Relaxed structures from a DFT study of these cases:
- MoCl5 adsorbed on a full inhibitor layer of aniline (bound by aniline → C6H6N* + H*; 4.5 per nm²) on bare C54-TiSi2(001)
- the reaction [C6H6N]* + MoCl5 → Cl* + [C6H6N]MoCl4 at a full inhibitor layer of aniline (bound by aniline → C6H6N* + H*; 4.5 per nm²) on bare C54-TiSi2(001)
- the reaction MoCl5 → MoCl4* + Cl* at a full inhibitor layer of aniline (bound by aniline → C6H6N* + H*; 4.5 per nm²) on bare C54-TiSi2(001)
- MoCl5 adsorbed on a full inhibitor layer of aniline (bound by aniline → C6H6N* + H*; 4.5 per nm²), less one molecule per cell, on bare C54-TiSi2(001)
- the reaction MoCl5 → MoCl4* + Cl* at a full inhibitor layer of aniline (bound by aniline → C6H6N* + H*; 4.5 per nm²), less one molecule per cell, on bare C54-TiSi2(001)

They can include metastable forms and reference structures, such as a clean host or a free molecule. Learned potentials proposed many of the starting structures, and made any amorphous part.

A slab (C42Cl5H49MoN7Si64Ti32, net moment 1.6 μB), relaxed in r2SCAN+rVV10 with the first 48 atoms held:
200
Lattice="12.5473 0 0 -1.763 12.492 0 0 0 30" pbc="T T F"
Si 4.962 0.254 6
Ti 2.242 0.781 6
Si 12.07 1.307 6
Si 9.447 1.816 6
Ti 6.727 2.342 6
Si 4.008 2.869 6
Si 1.384 3.377 6
Ti 11.212 3.904 6
Si 8.493 4.43 6
Si 5.869 4.939 6
Ti 3.15 5.465 6
Si 0.43 5.992 6
Si 10.354 6.5 6
Ti 7.634 7.027 6
Si 4.915 7.553 6
Si 2.292 8.062 6
Ti -0.428 8.588 6
Si 9.4 9.115 6
Si 6.776 9.623 6
Ti 4.057 10.15 6
Si 1.338 10.676 6
Si -1.286 11.184 6
Ti 8.542 11.711 6
Si 5.822 12.238 6
Ti 0 0 8.127
Si 9.828 0.527 8.127
Si 7.204 1.035 8.127
Ti 4.485 1.562 8.127
Si 1.765 2.088 8.127
Si 11.689 2.596 8.127
Ti 8.97 3.123 8.127
Si 6.25 3.65 8.127
Si 3.627 4.158 8.127
Ti 0.907 4.684 8.127
Si 10.735 5.211 8.127
Si 8.112 5.719 8.127
Ti 5.392 6.246 8.127
Si 2.673 6.773 8.127
Si 0.049 7.281 8.127
Ti 9.877 7.808 8.127
Si 7.158 8.334 8.127
Si 4.534 8.842 8.127
Ti 1.815 9.369 8.127
Si -0.905 9.896 8.127
Si 9.019 10.404 8.127
Ti 6.299 10.931 8.127
Si 3.58 11.457 8.127
Si 0.956 11.965 8.127
Ti 3.609 7.825 10.242
Si 3.559 0.509 10.266
Si 0.911 1.077 10.282
Ti 10.746 1.567 10.282
Si 8.053 2.066 10.268
Si 5.392 2.595 10.251
Ti 2.684 3.138 10.319
Si -0.018 3.619 10.286
Si 9.879 4.175 10.273
Ti 7.171 4.688 10.301
Si 4.431 5.224 10.274
Si 1.84 5.751 10.281
Ti -0.866 6.236 10.28
Si 8.97 6.744 10.257
Si 6.296 7.308 10.293
Si 0.912 8.295 10.29
Si 10.812 8.837 10.268
Ti 8.111 9.381 10.298
Si 5.426 9.84 10.317
Si 2.732 10.414 10.263
Ti 0.036 10.922 10.267
Si 9.881 11.44 10.281
Si 7.202 11.977 10.325
Ti 4.509 12.482 10.269
Si 5.773 1.401 12.293
Si 3.203 1.709 12.336
Si 7.695 3.266 12.318
Si 4.043 6.487 12.305
Si 11.118 7.615 12.316
Si 8.484 7.91 12.285
Si 3.104 9.21 12.343
Si 0.553 9.521 12.34
Si 4.825 11.092 12.331
Si -0.375 12.273 12.337
Si 11.124 0.259 12.37
Si 10.263 2.987 12.351
Ti 4.945 3.864 12.443
Si -0.462 4.93 12.372
Si 6.563 5.946 12.421
Si 7.835 10.715 12.428
Si 2.398 4.516 12.468
Ti 8.44 0.765 12.646
Ti 0.445 2.339 12.625
Ti 9.344 5.453 12.564
Ti 10.451 10.154 12.579
Ti 2.253 11.692 12.557
Ti 1.317 6.978 12.688
Ti 5.801 8.469 12.68
H -1.053 11.504 13.532
H 11.814 0.989 13.577
H 6.094 4.926 13.625
H 5.532 11.705 13.55
H 3.419 4.002 13.672
H 0.009 5.644 13.665
H 7.185 10.173 13.684
N 0.795 2.868 14.495
N 8.962 5.495 14.49
H 9.682 8.901 14.547
N 9.963 9.879 14.478
N 2.526 11.668 14.472
N 8.761 0.724 14.59
H 0.263 3.735 14.601
N 1.535 7.192 14.625
N 5.641 8.361 14.642
H 4.454 5.95 14.672
H 8.385 6.318 14.663
H 3.306 12.308 14.653
H 9.654 0.291 14.825
H 2.493 7.494 14.808
H 6.671 2.335 14.974
H 10.604 3.449 14.998
H 5.964 9.266 14.989
H 2.427 0.825 15.113
H 11.442 6.838 15.067
H 0.193 10.553 15.132
H 10.681 12.366 15.251
C 4.799 6.291 15.641
C 1.364 2.6 15.73
C 9.05 4.776 15.674
C 9.873 10.425 15.747
C 2.228 11.02 15.664
C 8.006 0.835 15.75
C 6.903 1.702 15.822
C 9.963 3.727 15.828
C 0.906 7.004 15.848
C 5.394 7.557 15.752
C 2.208 1.497 15.934
C 0.946 10.512 15.911
C -0.481 6.806 15.954
C 10.283 11.736 16.037
H 4.19 11.342 16.485
H 4.112 4.524 16.628
H 9.083 8.608 16.598
H 0.441 4.312 16.67
H 7.519 5.934 16.655
C 3.193 10.959 16.681
C 1.093 3.456 16.816
C 8.24 5.13 16.766
C 4.604 5.484 16.752
C 9.401 9.627 16.807
C 8.351 0.098 16.899
H 7.449 11.928 16.864
C 6.177 1.823 16.998
H 5.343 2.514 17.038
C 10.067 3.063 17.038
C 1.665 7.02 17.03
H 2.725 7.234 16.974
C 5.755 7.995 17.041
H 10.78 2.253 17.14
C 2.748 1.259 17.188
C 11.483 6.591 17.195
H 6.201 8.98 17.165
C 0.618 10.047 17.174
H 3.386 0.398 17.34
H 10.413 6.437 17.262
C 10.258 12.207 17.342
H -0.387 9.689 17.366
H 12.393 0.712 17.55
C 2.86 10.48 17.937
C 8.356 4.465 17.976
C 4.988 5.92 18.014
C 7.621 0.23 18.07
C 6.526 1.088 18.126
C 1.64 3.207 18.063
C 9.274 3.429 18.121
C 5.559 7.184 18.148
C 9.376 10.106 18.104
C 1.562 10.05 18.196
C 2.472 2.107 18.257
C 1.078 6.78 18.258
C -0.293 6.559 18.352
C 9.806 11.402 18.383
H 3.601 10.476 18.727
H 7.723 4.757 18.806
H 1.414 3.878 18.883
H 4.832 5.3 18.888
H 9.034 9.462 18.904
H 6.136 12.148 18.946
H 5.96 1.179 19.045
H 9.361 2.904 19.063
H 1.696 6.788 19.149
H 5.862 7.532 19.128
H 2.896 1.904 19.234
H 1.295 9.709 19.188
H -0.76 6.381 19.313
H 9.799 11.773 19.4
Cl 6.76 9.924 20.321
Cl 3.19 8.365 20.952
Cl 4.112 11.46 21.346
Mo 5.076 9.338 21.736
Cl 6.051 7.204 21.906
Cl 5.283 9.724 23.919

A slab (C42Cl5H49MoN7Si64Ti32, net moment 1.6 μB), relaxed in r2SCAN+rVV10 with the first 48 atoms held:
200
Lattice="12.5473 0 0 -1.763 12.492 0 0 0 30" pbc="T T F"
Si 4.962 0.254 6
Ti 2.242 0.781 6
Si 12.07 1.307 6
Si 9.447 1.816 6
Ti 6.727 2.342 6
Si 4.008 2.869 6
Si 1.384 3.377 6
Ti 11.212 3.904 6
Si 8.493 4.43 6
Si 5.869 4.939 6
Ti 3.15 5.465 6
Si 0.43 5.992 6
Si 10.354 6.5 6
Ti 7.634 7.027 6
Si 4.915 7.553 6
Si 2.292 8.062 6
Ti -0.428 8.588 6
Si 9.4 9.115 6
Si 6.776 9.623 6
Ti 4.057 10.15 6
Si 1.338 10.676 6
Si -1.286 11.184 6
Ti 8.542 11.711 6
Si 5.822 12.238 6
Ti 0 0 8.127
Si 9.828 0.527 8.127
Si 7.204 1.035 8.127
Ti 4.485 1.562 8.127
Si 1.765 2.088 8.127
Si 11.689 2.596 8.127
Ti 8.97 3.123 8.127
Si 6.25 3.65 8.127
Si 3.627 4.158 8.127
Ti 0.907 4.684 8.127
Si 10.735 5.211 8.127
Si 8.112 5.719 8.127
Ti 5.392 6.246 8.127
Si 2.673 6.773 8.127
Si 0.049 7.281 8.127
Ti 9.877 7.808 8.127
Si 7.158 8.334 8.127
Si 4.534 8.842 8.127
Ti 1.815 9.369 8.127
Si -0.905 9.896 8.127
Si 9.019 10.404 8.127
Ti 6.299 10.931 8.127
Si 3.58 11.457 8.127
Si 0.956 11.965 8.127
Si 5.392 2.598 10.247
Ti 3.611 7.825 10.246
Si 3.559 0.509 10.261
Si 0.908 1.075 10.286
Ti 10.745 1.565 10.283
Si 8.053 2.067 10.266
Ti 2.682 3.139 10.318
Si -0.019 3.622 10.288
Si 9.88 4.174 10.273
Ti 7.173 4.688 10.298
Si 4.435 5.223 10.268
Si 1.839 5.751 10.282
Ti -0.866 6.236 10.282
Si 8.971 6.744 10.257
Si 6.298 7.307 10.295
Si 0.911 8.297 10.294
Si 10.812 8.837 10.27
Ti 8.112 9.38 10.297
Si 5.426 9.838 10.315
Si 2.731 10.414 10.261
Ti 0.036 10.922 10.265
Si 9.883 11.436 10.284
Si 7.204 11.974 10.321
Ti 4.51 12.48 10.27
Si 5.775 1.407 12.285
Si 3.2 1.71 12.331
Si 7.697 3.268 12.316
Si 4.044 6.476 12.298
Si 11.121 7.615 12.318
Si 8.484 7.91 12.284
Si 3.098 9.215 12.344
Si 0.551 9.527 12.344
Si 4.825 11.089 12.33
Si -0.369 12.265 12.337
Si 11.127 0.251 12.369
Si 10.265 2.988 12.352
Ti 4.94 3.863 12.436
Si -0.455 4.932 12.375
Si 6.564 5.939 12.418
Si 7.822 10.708 12.429
Si 2.391 4.513 12.468
Ti 2.256 11.699 12.549
Ti 8.44 0.762 12.631
Ti 0.446 2.337 12.631
Ti 9.342 5.452 12.565
Ti 10.443 10.15 12.588
Ti 1.32 6.979 12.688
Ti 5.802 8.466 12.685
H -1.056 11.505 13.534
H 5.537 11.704 13.546
H 11.813 0.979 13.58
H 6.102 4.908 13.616
H 3.414 3.999 13.669
H 0.013 5.654 13.665
H 7.17 10.141 13.68
N 0.802 2.842 14.505
N 8.962 5.51 14.491
N 9.956 9.882 14.49
N 2.55 11.706 14.46
N 8.761 0.748 14.571
H 0.268 3.708 14.61
H 4.498 5.898 14.636
N 1.539 7.187 14.624
N 5.604 8.344 14.646
H 9.659 8.91 14.56
H 3.318 12.358 14.647
H 8.382 6.332 14.657
H 9.668 0.345 14.806
H 2.499 7.486 14.805
H 6.616 2.299 14.956
H 10.612 3.479 15.02
H 5.89 9.258 15.002
H 2.452 0.814 15.118
H 11.445 6.826 15.084
H 0.211 10.645 15.165
H 10.749 12.342 15.271
C 4.79 6.25 15.617
C 2.275 11.025 15.641
C 8.014 0.858 15.735
C 1.381 2.583 15.738
C 9.046 4.799 15.68
C 5.336 7.536 15.749
C 6.887 1.691 15.811
C 9.964 3.756 15.845
C 0.916 6.994 15.849
C 9.852 10.438 15.755
C 2.233 1.487 15.94
C 0.988 10.544 15.914
C -0.47 6.797 15.965
C 10.302 11.735 16.049
H 4.275 11.264 16.405
H 4.128 4.458 16.574
H 7.5 5.951 16.647
H 8.958 8.663 16.595
C 3.275 10.897 16.618
H 0.453 4.291 16.681
C 4.576 5.436 16.718
C 1.111 3.439 16.823
C 8.227 5.152 16.766
C 9.311 9.67 16.806
H 7.518 12.009 16.848
C 8.403 0.155 16.889
C 6.185 1.817 17.002
H 5.333 2.484 17.046
C 1.683 7.011 17.026
H 2.741 7.229 16.96
C 10.065 3.096 17.059
C 5.614 7.99 17.054
C 2.783 1.253 17.192
H 10.782 2.291 17.168
C 11.503 6.587 17.212
H 6.01 8.993 17.197
C 0.69 10.035 17.168
H 3.427 0.396 17.343
H 10.434 6.434 17.286
C 10.254 12.22 17.348
H -0.32 9.704 17.383
H 12.422 0.711 17.559
C 2.974 10.352 17.853
C 8.337 4.489 17.977
C 4.878 5.89 17.996
C 7.705 0.301 18.076
C 6.587 1.129 18.141
C 1.667 3.196 18.067
C 9.26 3.46 18.134
C 1.674 9.954 18.148
C 9.251 10.169 18.096
C 5.383 7.178 18.156
C 2.508 2.103 18.26
C 1.106 6.781 18.261
C -0.264 6.561 18.364
C 9.728 11.447 18.379
H 3.752 10.251 18.599
H 7.692 4.774 18.8
H 1.44 3.867 18.887
H 4.694 5.264 18.861
H 8.84 9.555 18.888
H 6.28 12.273 18.963
H 6.054 1.244 19.077
H 9.339 2.935 19.077
H 1.729 6.806 19.149
H 5.582 7.566 19.147
H 1.444 9.569 19.133
H 2.94 1.905 19.234
H -0.725 6.39 19.329
H 9.691 11.83 19.391
Cl 6.291 9.942 20.28
Cl 2.826 11.871 20.975
Cl 3.458 8.691 21.184
Mo 4.633 10.694 21.662
Cl 7.583 0.22 21.855
Cl 4.788 10.226 23.831

A slab (C42Cl5H49MoN7Si64Ti32), relaxed in r2SCAN+rVV10 with the first 48 atoms held:
200
Lattice="12.5473 0 0 -1.763 12.492 0 0 0 30" pbc="T T F"
Si 4.962 0.254 6
Ti 2.242 0.781 6
Si 12.07 1.307 6
Si 9.447 1.816 6
Ti 6.727 2.342 6
Si 4.008 2.869 6
Si 1.384 3.377 6
Ti 11.212 3.904 6
Si 8.493 4.43 6
Si 5.869 4.939 6
Ti 3.15 5.465 6
Si 0.43 5.992 6
Si 10.354 6.5 6
Ti 7.634 7.027 6
Si 4.915 7.553 6
Si 2.292 8.062 6
Ti -0.428 8.588 6
Si 9.4 9.115 6
Si 6.776 9.623 6
Ti 4.057 10.15 6
Si 1.338 10.676 6
Si -1.286 11.184 6
Ti 8.542 11.711 6
Si 5.822 12.238 6
Ti 0 0 8.127
Si 9.828 0.527 8.127
Si 7.204 1.035 8.127
Ti 4.485 1.562 8.127
Si 1.765 2.088 8.127
Si 11.689 2.596 8.127
Ti 8.97 3.123 8.127
Si 6.25 3.65 8.127
Si 3.627 4.158 8.127
Ti 0.907 4.684 8.127
Si 10.735 5.211 8.127
Si 8.112 5.719 8.127
Ti 5.392 6.246 8.127
Si 2.673 6.773 8.127
Si 0.049 7.281 8.127
Ti 9.877 7.808 8.127
Si 7.158 8.334 8.127
Si 4.534 8.842 8.127
Ti 1.815 9.369 8.127
Si -0.905 9.896 8.127
Si 9.019 10.404 8.127
Ti 6.299 10.931 8.127
Si 3.58 11.457 8.127
Si 0.956 11.965 8.127
Si 3.607 0.478 10.243
Si 0.974 1.042 10.214
Si 8.072 2.041 10.249
Si 5.4 2.564 10.246
Si 10.818 8.903 10.225
Si 7.188 12.041 10.248
Ti 4.517 12.46 10.243
Ti 10.777 1.56 10.283
Ti 2.686 3.121 10.296
Si 0.001 3.639 10.251
Si 9.879 4.169 10.275
Ti 7.196 4.634 10.287
Si 4.429 5.187 10.272
Si 1.8 5.751 10.332
Ti -0.884 6.278 10.277
Si 8.956 6.756 10.296
Si 6.27 7.269 10.29
Si 0.925 8.314 10.296
Ti 8.094 9.386 10.31
Si 5.301 9.874 10.283
Si 2.735 10.392 10.312
Ti 0.058 10.94 10.274
Si 9.88 11.43 10.265
Ti 3.586 7.838 10.399
H 6.956 9.781 11.692
Si 5.892 1.357 12.284
Si 3.235 1.692 12.251
Si 10.261 2.921 12.338
Si 7.761 3.183 12.322
Si -0.603 4.843 12.25
Si 6.822 6.036 12.287
Si 11.258 7.762 12.304
Si 8.761 8.051 12.341
Si 0.692 9.573 12.316
Si 8.113 11.014 12.267
Si 4.821 11.111 12.341
Si -0.37 12.319 12.348
Si 11.443 0.404 12.389
Ti 0.508 2.32 12.413
Ti 4.96 3.833 12.425
Si 3.847 6.349 12.388
Si 2.352 4.307 12.618
Ti 9.337 5.439 12.59
Ti 5.855 8.505 12.558
Ti 2.274 11.781 12.6
Ti 8.543 0.701 12.666
Ti 1.234 6.963 12.666
Ti 10.562 10.253 12.652
H 5.332 5.544 12.911
Si 3.117 9.234 12.934
H 0.194 5.493 13.431
H 3.589 3.901 13.527
H 5.618 11.779 13.505
H 11.842 1.407 13.641
H -0.801 11.492 13.625
N 1.456 3.484 14.052
Mo 7.787 7.037 14.295
H 0.686 4.081 14.358
Cl 7.088 9.58 14.388
H 7.409 4.511 14.51
N 8.353 4.916 14.487
Cl 10.273 6.776 14.544
N 2.258 12.123 14.525
N 9.105 0.413 14.571
H 4.563 0.497 14.592
H 10.809 3.815 14.603
Cl 5.361 7.107 14.603
N 0.778 7.406 14.571
H 0.753 8.425 14.595
N 10.174 10.087 14.582
Cl 5.577 3.638 14.718
H 9.84 9.125 14.66
N 3.592 9.463 14.657
H 3.996 10.394 14.66
H 8.152 12.299 14.671
H 12.244 0.18 15.245
H 7.263 2.144 15.21
H 1.264 1.161 15.349
C 2.159 3.096 15.264
H 3.262 4.939 15.445
H 0.202 10.617 15.386
C 10.275 3.784 15.542
C 9.014 4.369 15.636
H 1.217 5.08 15.709
H 2.594 7.184 15.731
C 8.509 0.526 15.813
C 0.322 6.986 15.816
C 10.084 10.651 15.842
C 2.001 11.705 15.825
C 1.863 1.889 15.877
C 2.997 4 15.918
C 3.77 8.949 15.94
C 7.536 1.5 16.032
C 10.301 12.013 16.084
C 0.899 10.918 16.161
C 0.616 5.723 16.312
H -0.689 8.809 16.259
C 3.189 7.768 16.408
H 5.136 10.539 16.444
H 11.851 2.732 16.502
H 5.479 0.229 16.583
C 10.87 3.175 16.631
C -0.401 7.846 16.649
Cl 7.714 7.293 16.695
H 7.8 11.377 16.735
H 9.524 8.799 16.78
C 4.641 9.642 16.797
C 2.859 12.121 16.848
C 8.38 4.355 16.88
C 9.746 9.843 16.944
C 7.101 12.185 16.89
H 7.39 4.778 16.973
C 2.326 1.62 17.158
C 3.481 3.722 17.187
C 6.98 1.691 17.284
C 12.013 0.027 17.374
H 6.236 2.468 17.416
H 12.197 1.077 17.539
C 0.66 10.608 17.494
H 2.072 0.681 17.627
C 0.275 5.337 17.595
H 4.138 4.439 17.666
C 3.406 7.338 17.705
C 3.128 2.54 17.82
H -0.233 10.069 17.765
C 10.245 3.186 17.868
C -0.779 7.457 17.92
C 9.006 3.8 17.986
H 0.579 4.359 17.951
H 2.905 6.441 18.048
C 4.887 9.185 18.076
C 6.556 12.392 18.145
C 9.673 10.361 18.225
C 2.643 11.765 18.164
C 7.384 0.91 18.359
C -0.433 6.204 18.414
H 11.197 8.139 18.537
C 1.528 11.01 18.5
C 9.952 11.703 18.457
C 4.257 8.04 18.551
H 10.714 2.726 18.731
H 5.58 9.732 18.704
H 3.498 2.316 18.814
H 8.495 3.813 18.942
H 3.35 12.081 18.921
H 9.39 9.705 19.042
H 6.874 11.76 18.966
H 6.982 1.086 19.349
H -0.718 5.909 19.417
H 1.327 10.74 19.53
H 9.905 12.117 19.457
H 4.44 7.692 19.561

A slab (C42H49N7Si64Ti32), relaxed in r2SCAN+rVV10 with the first 48 atoms held:
194
Lattice="12.5473 0 0 -1.763 12.492 0 0 0 27.5" pbc="T T F"
Si 4.962 0.254 6
Ti 2.242 0.781 6
Si 12.07 1.307 6
Si 9.447 1.816 6
Ti 6.727 2.342 6
Si 4.008 2.869 6
Si 1.384 3.377 6
Ti 11.212 3.904 6
Si 8.493 4.43 6
Si 5.869 4.939 6
Ti 3.15 5.465 6
Si 0.43 5.992 6
Si 10.354 6.5 6
Ti 7.634 7.027 6
Si 4.915 7.553 6
Si 2.292 8.062 6
Ti -0.428 8.588 6
Si 9.4 9.115 6
Si 6.776 9.623 6
Ti 4.057 10.15 6
Si 1.338 10.676 6
Si -1.286 11.184 6
Ti 8.542 11.711 6
Si 5.822 12.238 6
Ti 0 0 8.127
Si 9.828 0.527 8.127
Si 7.204 1.035 8.127
Ti 4.485 1.562 8.127
Si 1.765 2.088 8.127
Si 11.689 2.596 8.127
Ti 8.97 3.123 8.127
Si 6.25 3.65 8.127
Si 3.627 4.158 8.127
Ti 0.907 4.684 8.127
Si 10.735 5.211 8.127
Si 8.112 5.719 8.127
Ti 5.392 6.246 8.127
Si 2.673 6.773 8.127
Si 0.049 7.281 8.127
Ti 9.877 7.808 8.127
Si 7.158 8.334 8.127
Si 4.534 8.842 8.127
Ti 1.815 9.369 8.127
Si -0.905 9.896 8.127
Si 9.019 10.404 8.127
Ti 6.299 10.931 8.127
Si 3.58 11.457 8.127
Si 0.956 11.965 8.127
Si 0.993 1.032 10.238
Si 6.292 7.258 10.249
Si 5.318 9.894 10.246
Si 9.945 11.383 10.239
Si 7.091 12.121 10.201
Ti 4.508 12.488 10.222
Si 3.603 0.471 10.252
Ti 10.786 1.542 10.325
Si 8.069 2.096 10.27
Si 5.422 2.551 10.254
Ti 2.715 3.136 10.348
Si 0.024 3.636 10.292
Si 9.887 4.164 10.263
Ti 7.173 4.679 10.318
Si 4.408 5.226 10.28
Si 1.81 5.744 10.327
Ti -0.881 6.256 10.259
Si 8.991 6.719 10.263
Ti 3.601 7.842 10.331
Si 0.908 8.298 10.287
Si 10.812 8.839 10.292
Si 2.712 10.392 10.302
Ti 0.049 10.923 10.299
Ti 8.068 9.377 10.365
H 6.898 9.833 11.699
Si 8.26 11.277 12.053
Si 4.784 11.149 12.248
Si 5.835 1.323 12.34
Si 3.304 1.661 12.296
Si 10.241 2.965 12.342
Si 7.703 3.241 12.336
Si -0.605 4.861 12.29
Si 11.098 7.599 12.343
Si 8.482 7.829 12.318
Si 0.589 9.518 12.32
Ti 0.598 2.336 12.437
Ti 5.09 3.85 12.402
Si 6.521 5.997 12.447
Si 4.029 6.439 12.357
Ti 5.782 8.494 12.407
Si -0.386 12.26 12.395
Si 11.556 0.487 12.519
Ti 8.511 0.761 12.616
Ti 9.369 5.432 12.58
Ti 1.277 6.979 12.631
Si 3.19 9.12 12.635
Ti 2.292 11.675 12.617
Si 2.575 4.32 12.702
Ti 10.523 10.178 12.67
H 5.872 11.459 13.315
H 0.387 5.403 13.353
H 3.87 3.985 13.689
H 6.096 4.938 13.664
H -0.787 11.331 13.662
H 11.838 1.456 13.78
N 1.618 3.478 14.086
N 4.443 8.973 14.096
H 4.568 9.949 14.367
H 0.934 4.132 14.473
N 9.007 5.405 14.523
N 0.8 7.299 14.534
H 9.504 8.908 14.523
N 9.892 9.85 14.544
N 8.915 0.524 14.553
N 2.399 11.676 14.568
H 8.399 6.194 14.74
H 0.716 8.309 14.65
H 7.976 12.433 14.686
H 3.09 12.409 14.756
H 10.796 3.469 14.908
H 1.19 1.045 15.074
H 6.966 2.233 15.195
C 2.271 2.876 15.234
C 4.696 8.223 15.295
H 0.162 10.419 15.301
H 2.838 7.172 15.35
H 10.57 12.276 15.413
H 3.571 4.551 15.639
H 6.585 9.232 15.564
C 8.22 0.567 15.743
C 1.876 1.623 15.68
C 10.125 3.63 15.744
C 9.157 4.638 15.663
C 0.231 6.703 15.662
C 2.193 10.971 15.746
H 11.105 8.029 15.77
C 9.811 10.318 15.836
H 1.808 5.303 15.881
C 3.782 7.337 15.852
C 7.203 1.508 15.967
C 3.201 3.596 15.989
C 5.888 8.505 15.975
C 0.971 10.341 16.02
C -0.942 7.195 16.245
C 10.221 11.612 16.192
C 0.868 5.632 16.287
H 4.151 11.411 16.518
H 8.972 8.492 16.6
H 7.557 11.435 16.63
H 7.581 5.638 16.739
C 3.203 10.925 16.72
C 8.345 4.866 16.79
C 6.783 12.175 16.791
C 2.346 1.116 16.887
H 11.016 2.093 16.92
C 10.264 2.873 16.894
C 9.311 9.491 16.862
C 4.049 6.756 17.087
H 2.042 0.128 17.207
C 6.591 1.584 17.205
C 3.626 3.115 17.216
C 6.144 7.917 17.206
C 0.761 9.727 17.249
H 5.854 2.353 17.367
C 11.124 6.649 17.425
C 0.385 5.078 17.463
H 3.303 6.109 17.534
H -0.208 9.301 17.47
C 10.176 12.033 17.512
C 3.2 1.873 17.674
H 7.054 8.168 17.737
H 12.277 0.54 17.761
H 4.302 3.721 17.809
C 5.226 7.038 17.768
C 8.504 4.116 17.943
H 0.921 4.252 17.921
H 10.223 7.049 17.872
C 2.998 10.276 17.925
C 9.463 3.109 18.005
C -0.762 5.594 18.048
C 6.152 12.256 18.02
C 6.934 0.723 18.242
C 1.772 9.678 18.203
C 9.271 9.919 18.178
C 9.713 11.193 18.519
H 3.555 1.483 18.62
H 5.417 6.595 18.739
H 3.802 10.247 18.652
H 7.86 4.305 18.795
H 6.438 11.565 18.806
H 9.571 2.505 18.897
H 8.897 9.251 18.947
H 11.394 5.172 18.964
H 6.444 0.802 19.206
H 1.6 9.187 19.153
H 9.684 11.531 19.547
